Relaxed structures: PtSi on Cd2SeTe(001)

The contact is strained to fit the semiconductor's face, in one or more orientations, and the learned potential PET-MAD chose the terminations. DFT then relaxed each cell, with the semiconductor's middle held.

A periodic cell with two interfaces (Cd46Pt60Se20Si50Te21), relaxed in r2SCAN:
197
Lattice="4.5002 4.5008 0 -13.5007 9.0015 0 1.0052 -3.0156 44.0409" pbc="T T T"
Cd -2.25 2.25 0
Cd 2.25 2.25 0
Cd -6.75 6.751 0
Cd -2.25 6.751 0
Cd -6.75 11.252 0
Te 0 2.25 1.693
Te -9 6.751 1.693
Te -4.5 6.751 1.693
Te 0 6.751 1.693
Te -9 11.252 1.693
Cd 0 0 3.385
Cd -4.5 4.501 3.385
Cd 0 4.501 3.385
Cd -9.001 9.002 3.385
Cd -4.5 9.002 3.385
Se -6.75 4.501 4.854
Se -2.25 4.501 4.854
Se 2.25 4.501 4.854
Se -11.251 9.002 4.854
Se -6.75 9.002 4.854
Cd -2.25 2.25 6.324
Cd 2.25 2.25 6.324
Cd -6.75 6.751 6.324
Cd -2.25 6.751 6.324
Cd -6.75 11.252 6.324
Te -0.032 2.331 8.038
Te -8.995 6.705 7.989
Te -4.472 6.672 7.976
Te -9.037 11.277 8.014
Te 0.014 6.719 8.076
Cd -0.508 0.068 9.618
Cd -4.048 8.916 9.596
Cd -9.134 8.979 9.605
Cd -4.467 4.484 9.79
Cd -0.109 4.507 9.889
Se -6.53 8.819 10.747
Se -11.607 8.944 10.85
Se -6.614 4.638 11.319
Se -2.305 4.614 11.406
Se 2.113 4.409 11.463
Cd -6.864 11.057 11.975
Cd -2.76 2.234 12.748
Cd -1.917 7.002 12.951
Cd -5.495 7.828 12.976
Cd 0.812 0.88 13.149
Te -9.111 9.068 13.32
Pt 3.181 4.073 14.377
Pt -0.289 4.916 14.435
Pt -4.042 5.785 14.442
Pt -7.465 6.618 14.522
Pt -11.145 7.634 14.475
Pt -1.023 2.294 14.9
Pt -4.405 3.083 14.884
Si -6.082 4.738 14.999
Pt -3.783 8.508 14.978
Si 1.149 3.112 15.054
Pt -7.183 9.411 15.095
Pt -10.699 10.37 15.051
Si -2.38 4.301 15.288
Si -9.593 6.063 15.388
Si -8.699 11.653 15.469
Si -1.123 0.535 16.506
Si -0.119 5.891 16.541
Si -3.787 6.742 16.559
Si -7.326 7.619 16.627
Si -10.948 8.627 16.648
Pt 0.919 1.973 17.234
Pt -2.704 2.85 17.284
Pt -6.331 3.717 17.253
Pt -5.457 9.141 17.338
Pt -9.003 10.073 17.35
Pt 0.54 -0.753 17.886
Pt 1.503 4.641 17.931
Pt -2.075 5.482 17.864
Pt -9.311 7.318 17.932
Pt -5.676 6.38 17.963
Si 2.897 2.443 18.539
Si -0.648 3.326 18.504
Si -4.302 4.219 18.511
Si -7.87 5.098 18.519
Si -6.984 10.504 18.589
Si 0.809 0.96 19.548
Si -1.878 7.198 19.547
Si -2.79 1.853 19.567
Si -5.478 8.111 19.596
Si -9.075 9.029 19.603
Pt 3.281 4.098 20.234
Pt -0.32 4.975 20.239
Pt -3.906 5.855 20.238
Pt -7.536 6.762 20.237
Pt -11.155 7.71 20.225
Pt 2.798 1.402 20.891
Pt -0.797 2.292 20.877
Pt -4.403 3.172 20.888
Pt -3.468 8.555 20.886
Pt -7.073 9.486 20.916
Si 1.281 3.627 21.531
Si -2.324 4.522 21.541
Si -5.928 5.414 21.534
Si -9.538 6.338 21.527
Si -8.64 11.741 21.541
Si -1.148 0.608 22.557
Si -0.257 5.988 22.572
Si -3.862 6.89 22.57
Si -7.468 7.796 22.559
Si -11.068 8.714 22.557
Pt 1.041 1.887 23.177
Pt -2.566 2.785 23.182
Pt -6.161 3.693 23.209
Pt -5.253 9.09 23.171
Pt -8.865 10.011 23.191
Pt 0.396 -0.757 23.848
Pt 1.328 4.616 23.842
Pt -2.304 5.534 23.839
Pt -5.928 6.44 23.838
Pt -9.515 7.356 23.824
Si 2.975 2.36 24.54
Si -0.614 3.21 24.51
Si -7.836 5.048 24.524
Si -6.912 10.444 24.505
Si -4.215 4.093 24.552
Si -5.462 8.078 25.542
Si 0.865 0.853 25.572
Si -2.773 1.732 25.579
Si -1.855 7.133 25.603
Si -9.091 8.988 25.573
Pt -0.495 4.952 26.133
Pt -4.11 5.873 26.118
Pt -11.302 7.711 26.131
Pt -1.386 -0.413 26.228
Pt -7.767 6.842 26.152
Pt 2.882 1.357 26.806
Pt -0.702 2.213 26.757
Pt -4.29 3.092 26.82
Pt -7.924 4.057 26.768
Pt -7.003 9.483 26.761
Si -6.056 5.572 27.442
Si 1.145 3.722 27.533
Si -2.405 4.608 27.488
Si 0.337 -1.626 27.574
Si -9.681 6.492 27.577
Si -7.373 8.014 28.675
Si -1.067 0.783 28.835
Si -3.793 7.267 28.819
Pt -6.202 3.791 29.026
Si 2.612 0.361 29.09
Pt -2.38 2.851 29.087
Pt -8.704 10.075 29.1
Pt 0.921 2.026 29.183
Si -4.575 2.122 29.207
Pt -5.335 9.205 29.162
Pt 1.302 4.724 29.637
Pt -2.194 5.639 29.554
Pt -5.813 6.497 29.602
Pt 0.612 -0.698 29.721
Pt -9.435 7.489 29.692
Cd 2.965 2.64 30.995
Cd -4.476 4.545 31.007
Cd -7.85 5.309 30.95
Cd -11.412 6.074 31.091
Cd -0.877 3.568 31.205
Cd -5.56 7.746 31.985
Te 0.902 -0.813 32.79
Te -8.24 8.204 32.881
Te 1.223 3.714 33.053
Te -3.106 3.727 33.233
Te -7.666 3.745 33.364
Cd -8.126 10.507 34.648
Cd 0.993 1.386 34.665
Cd -3.471 1.422 34.81
Cd -8.11 6.092 34.841
Cd -3.493 5.891 34.948
Se -1.19 1.468 36.239
Se 3.203 1.47 36.215
Se -10.391 6 36.217
Se -5.79 6.008 36.274
Se -1.181 5.986 36.3
Cd -1.245 -0.765 37.717
Cd -5.745 3.736 37.717
Cd -1.245 3.736 37.717
Cd -10.245 8.236 37.717
Cd -5.745 8.236 37.717
Te 1.005 -0.765 39.41
Te -7.995 3.736 39.41
Te -3.495 3.736 39.41
Te 1.005 3.736 39.41
Te -7.995 8.236 39.41
Cd -3.495 1.485 41.101
Cd 1.005 1.485 41.101
Cd -7.995 5.986 41.101
Cd -3.495 5.986 41.101
Cd -7.995 10.487 41.101
Se -1.245 1.485 42.571
Se 3.255 1.485 42.571
Se -10.245 5.986 42.571
Se -5.745 5.986 42.571
Se -1.245 5.986 42.571

A periodic cell with two interfaces (Cd35Pt48Se16Si40Te21), relaxed in r2SCAN:
160
Lattice="4.5002 4.5008 0 -9.0005 9.0015 0 5.2274 -0.9053 44.9569" pbc="T T T"
Cd -2.25 2.25 0
Cd 2.25 2.25 0
Cd -6.75 6.751 0
Cd -2.25 6.751 0
Te 0 2.25 1.693
Te -4.5 6.751 1.693
Te 0 6.751 1.693
Te -4.5 11.252 1.693
Cd 0 4.501 3.385
Cd 4.5 4.501 3.385
Cd -4.5 9.002 3.385
Cd 0 9.002 3.385
Se -2.25 4.501 4.854
Se 2.25 4.501 4.854
Se -6.75 9.002 4.854
Se -2.25 9.002 4.854
Cd 2.25 2.25 6.324
Cd -2.25 6.751 6.324
Cd 2.25 6.751 6.324
Cd -2.25 11.252 6.324
Te -0.016 2.259 7.967
Te -4.503 6.789 8.037
Te -0.013 6.792 8.032
Te -4.48 11.189 7.988
Cd 4.592 4.475 9.588
Cd -0.19 4.499 9.674
Cd -4.493 9.001 9.807
Cd -0.027 9.052 9.773
Se 2.241 4.234 10.891
Se -2.315 4.574 11.245
Se -6.79 9.329 11.172
Se -2.252 9.139 11.283
Cd 2.204 6.602 11.933
Cd -2.282 11.535 12.354
Cd 2.126 2.55 12.966
Te -0.069 6.219 13.694
Te -4.334 6.979 13.776
Cd -1.74 8.496 13.985
Te 4.182 6.074 14.055
Te -4.405 11.003 14.504
Cd -1.895 4.144 14.597
Pt 2.469 3.046 15.933
Pt -5.163 8.629 15.853
Pt 0.304 9.809 15.905
Pt 1.367 6.5 15.957
Pt -0.23 2.424 16.569
Pt 5.43 3.552 16.566
Pt -2.302 8.959 16.644
Pt -1.343 5.845 16.754
Si -1.563 11.186 16.805
Si 2.231 0.984 17.036
Si 0.915 4.479 17.064
Si -0.139 7.886 17.172
Si 3.559 3.331 18.029
Si -4.265 8.843 18.026
Si -3.252 5.529 18.064
Si 2.417 6.667 18.079
Pt 5.083 5.16 18.837
Pt -0.6 4 18.872
Pt -2.808 10.78 18.877
Pt -1.766 7.431 18.999
Pt 3.334 1.362 19.403
Pt 2.183 4.735 19.48
Pt -4.565 6.993 19.513
Pt 0.994 8.118 19.513
Si 0.877 2.634 20.16
Si -0.296 5.982 20.207
Si -1.412 9.422 20.233
Si -2.481 12.759 20.155
Si -1.694 3.881 21.102
Si 3.97 5.016 21.07
Si -3.936 10.653 21.1
Si -2.831 7.254 21.187
Pt 2.591 3.032 21.802
Pt 1.45 6.406 21.812
Pt -5.313 8.696 21.826
Pt 0.297 9.799 21.868
Pt -0.234 2.453 22.463
Pt 5.393 3.594 22.477
Pt -1.361 5.79 22.511
Pt -2.524 9.217 22.521
Si 2.244 1.102 23.176
Si 1.142 4.444 23.155
Si 0.016 7.814 23.175
Si -1.145 11.241 23.188
Si 3.637 3.244 24.098
Si -3.15 5.492 24.143
Si 2.502 6.599 24.101
Si -4.284 8.901 24.147
Pt -0.609 4.079 24.801
Pt 4.981 5.27 24.791
Pt -1.739 7.462 24.783
Pt -2.906 10.901 24.808
Pt 3.271 1.328 25.499
Pt 2.181 4.638 25.463
Pt 1.07 8.012 25.481
Pt -0.084 11.443 25.495
Si -1.421 9.432 26.127
Si 0.819 2.68 26.203
Si 6.411 3.839 26.203
Si -0.305 6.036 26.172
Si 5.026 1.729 27.114
Si 3.87 5.073 27.087
Si -2.808 7.295 27.065
Si 2.805 8.382 27.087
Pt 1.466 6.316 27.838
Pt -5.317 8.666 27.847
Pt 0.357 9.706 27.812
Pt 2.539 2.996 27.908
Pt -2.499 9.292 28.326
Pt 5.279 3.719 28.419
Pt -1.403 5.857 28.384
Pt 4.239 7.002 28.449
Si -1.034 11.184 29.146
Si -0.033 7.777 29.168
Si 2.294 1.062 29.296
Si 1.064 4.451 29.294
Si -4.022 8.831 30.149
Si 3.692 3.266 30.242
Si 2.646 6.572 30.211
Si 1.449 9.905 30.198
Pt 6.073 1.978 30.509
Pt -1.949 7.547 30.582
Pt -0.921 4.247 30.694
Pt 4.87 5.32 30.71
Pt 0.91 7.855 31.298
Pt -0.105 11.348 31.342
Pt 3.487 1.191 31.36
Pt 2.1 4.63 31.424
Te 6.529 3.752 32.414
Te 0.504 2.805 32.575
Cd -1.73 9.338 32.591
Cd -1.026 6.161 32.74
Te 1.573 6.114 33.947
Te 0.837 10.371 33.982
Te 4.863 1.13 34.072
Cd 0.655 3.865 35.44
Cd -3.852 7.982 35.793
Cd 0.759 8.172 35.766
Cd 5.161 3.078 35.95
Se 2.854 3.596 37.116
Se 3.079 8.122 37.135
Se 7.389 3.585 37.218
Se -1.521 8.087 37.158
Cd 2.977 1.345 38.633
Cd -1.523 5.846 38.633
Cd 2.977 5.846 38.633
Cd -1.523 10.347 38.633
Te 5.227 1.345 40.326
Te 0.727 5.846 40.326
Te 5.227 5.846 40.326
Te 0.727 10.347 40.326
Cd 0.727 3.595 42.017
Cd 5.227 3.595 42.017
Cd -3.773 8.096 42.017
Cd 0.727 8.096 42.017
Se 2.977 3.595 43.487
Se 7.477 3.595 43.487
Se -1.523 8.096 43.487
Se 2.977 8.096 43.487
